Relaxed point defects in CuCoNi14Th16N32 (I4/m)

Each is one defect in a periodic cell, named by the atoms that it adds and removes. Nearby atoms may have rearranged, and its site needn't be the most stable one. Unless it was free, the lattice is the bulk crystal's, which may come from another functional.

One N vacancy (CoCuN31Ni14Th16, net moment 1.8 μB), relaxed in r2SCAN:
63
Lattice="5.4647 5.4647 -6.8671 5.4647 5.4647 6.8671 5.4647 -5.4647 6.8671" pbc="T T T"
Ni 5.471 5.461 -3.461
Ni 2.734 2.724 -3.407
N 4.236 3.96 -3.436
N 6.945 4.206 -3.395
Th 5.49 2.723 -1.725
Th 8.196 5.461 -1.705
Ni 5.457 0.02 0
N 3.992 1.329 0
N 6.91 1.289 0
N 9.768 1.495 0
Ni 8.224 2.727 0
N 6.777 3.996 0
N 9.456 4.203 0
Co 5.467 5.453 0
N 6.841 6.738 0
N 9.648 6.888 0
Ni 8.167 8.161 0
Th 2.791 -0.052 1.744
Th 8.194 -0.024 1.703
Th 5.49 2.723 1.725
Th 8.196 5.461 1.705
Th 10.916 8.181 1.697
Th 10.888 2.776 1.761
N 4.194 -1.464 3.382
N 6.963 -1.238 3.422
Ni 5.474 0.004 3.432
N 9.432 1.231 3.429
N 6.706 1.489 3.448
N 12.174 1.484 3.403
Ni 2.734 2.724 3.407
Ni 8.191 2.721 3.437
N 4.236 3.96 3.436
N 6.945 4.206 3.395
N 12.427 4.227 3.445
Ni 10.939 5.469 3.436
N 9.453 6.713 3.399
N 12.171 6.954 3.419
Ni 13.655 8.186 3.431
N 3.989 1.249 3.468
N 9.659 4.001 3.485
Ni 5.471 5.461 3.461
Th 5.424 -2.688 5.106
Th 8.2 0.017 5.143
Th 8.256 5.413 5.123
Th 5.451 2.716 5.17
Th 10.932 2.732 5.176
Th 13.658 5.44 5.164
Ni 8.289 -2.632 6.867
N 6.716 -1.585 6.867
N 9.587 -1.248 6.867
Ni 5.48 -0.041 6.867
N 6.909 1.275 6.867
N 9.616 1.435 6.867
Ni 8.197 2.737 6.867
N 12.222 4.032 6.867
N 9.546 4.118 6.867
N 14.909 4.076 6.867
N 6.864 4.175 6.867
Cu 5.466 5.46 6.867
Th 8.2 0.017 8.591
Th 10.932 2.732 8.559
N 9.432 1.231 10.305
N 12.174 1.484 10.331
